Relaxed structures: MgS0.125Se0.0625Te0.8125/Cd0.75Mg0.25Te on CdTe(001)

Each layer is strained to the substrate's lattice, and an alloy is one quasirandom cell.

Bulk MgS0.125Se0.0625Te0.8125, strained in its (001) plane (16 Mg, 2 S, 1 Se and 13 Te atoms), relaxed in r2SCAN+rVV10:
32
Lattice="9.232 0 0 0 9.232 0 0 0 11.9709" pbc="T T T"
Mg 0.053 4.804 0.605
Mg 0.175 9.056 0.745
Mg 4.613 4.667 0.795
Mg 4.409 9.176 0.935
Te 7.003 4.69 2.219
S 2.236 9.156 2.215
Te 6.967 9.194 2.165
Te 2.264 4.655 2.276
Mg 2.253 2.087 3.517
Mg 6.935 2.305 3.671
Mg 2.187 7.102 3.674
Mg 7.041 6.976 3.818
Te 0.029 2.284 5.185
Te 4.562 2.257 5.167
Te 4.581 6.936 5.157
Se 0.035 6.96 5.172
Mg 0.01 4.739 6.58
Mg 9.229 9.119 6.618
Mg 4.611 4.62 6.726
Mg 4.619 9.179 6.782
Te 2.255 4.671 8.237
Te 6.98 4.68 8.265
Te 2.251 9.175 8.252
Te 6.983 9.183 8.269
Mg 2.269 2.31 9.713
Mg 6.932 2.301 9.777
Mg 2.128 6.92 9.889
Mg 7.152 6.956 9.951
Te 4.601 6.967 11.231
Te 0.022 2.28 11.324
Te 4.571 2.27 11.31
S 0.056 6.962 11.294

A superlattice of the two layers (19 Cd, 29 Mg, 3 S, 2 Se and 43 Te atoms), relaxed in r2SCAN:
96
Lattice="9.232 0 0 0 9.232 0 0 0 37.4441" pbc="T T T"
Mg 0.022 4.616 0.679
Mg 4.593 4.639 0.717
Mg 0.202 0.002 0.841
Mg 4.407 9.198 0.883
Te 6.94 4.64 2.23
Te 6.939 9.21 2.18
Te 2.291 4.635 2.28
S 2.286 9.211 2.256
Mg 2.314 2.118 3.591
Mg 6.911 2.286 3.724
Mg 2.199 7.109 3.662
Mg 7.044 6.95 3.795
Te 0.035 2.282 5.194
Se 0.038 6.961 5.154
Te 4.588 6.956 5.159
Te 4.578 2.281 5.257
Mg 0.021 4.746 6.58
Mg 9.228 9.111 6.631
Mg 4.608 4.668 6.759
Mg 4.622 9.183 6.811
Te 2.249 4.676 8.256
Te 6.991 4.682 8.275
Te 2.246 9.171 8.268
Te 6.988 9.174 8.285
Mg 2.279 2.31 9.728
Mg 6.956 2.297 9.782
Mg 2.114 6.92 9.908
Mg 7.129 6.95 9.967
Te 0.031 2.276 11.344
Te 4.587 2.261 11.312
S 0.039 6.959 11.303
Te 4.588 6.956 11.251
Mg 0.024 4.811 12.591
Mg 0.177 9.04 12.734
Mg 4.595 4.646 12.776
Mg 4.42 9.175 12.916
Te 2.243 4.672 14.249
Te 6.986 4.682 14.206
S 2.242 9.157 14.188
Te 6.974 9.159 14.165
Mg 2.244 2.099 15.464
Mg 6.958 2.285 15.633
Mg 2.182 7.115 15.667
Mg 7.057 6.945 15.838
Te 4.555 2.3 17.07
Te 4.572 6.93 17.144
Te 0.04 2.269 17.159
Se 0.05 6.961 17.167
Mg 4.571 4.601 18.678
Cd 0.052 4.701 18.664
Cd 0.005 9.147 18.743
Cd 4.611 0.017 18.753
Te 6.903 4.63 20.244
Te 2.335 4.635 20.339
Te 2.304 9.22 20.389
Te 6.927 9.22 20.368
Cd 6.929 2.347 21.94
Cd 2.304 2.325 21.981
Cd 2.326 6.914 22.024
Cd 6.897 6.885 21.97
Te 4.628 2.316 23.62
Te 9.221 2.318 23.604
Te 9.213 6.917 23.61
Te 4.629 6.916 23.672
Mg 4.627 0.014 25.214
Cd 9.221 0.002 25.246
Mg 4.626 4.602 25.225
Cd 9.222 4.616 25.258
Te 2.344 0.003 26.835
Te 2.343 4.616 26.833
Te 6.886 0.03 26.86
Te 6.887 4.583 26.86
Cd 2.32 2.313 28.49
Mg 6.919 2.307 28.474
Cd 2.318 6.921 28.484
Cd 6.912 6.922 28.468
Te 9.2 2.32 30.075
Te 4.657 2.351 30.108
Te 4.623 6.887 30.143
Te 9.224 6.913 30.107
Cd 4.626 0.014 31.71
Cd 9.225 0.012 31.717
Mg 4.646 4.607 31.759
Cd 9.196 4.605 31.765
Te 2.312 0.014 33.332
Te 2.336 4.605 33.322
Te 6.923 0.01 33.368
Te 6.892 4.606 33.434
Cd 2.311 6.92 34.944
Cd 2.324 2.316 34.983
Cd 6.92 6.962 35.041
Cd 6.905 2.268 35.075
Te 0.039 2.264 36.648
Te 0.041 6.971 36.635
Te 4.573 6.969 36.647
Te 4.574 2.258 36.707
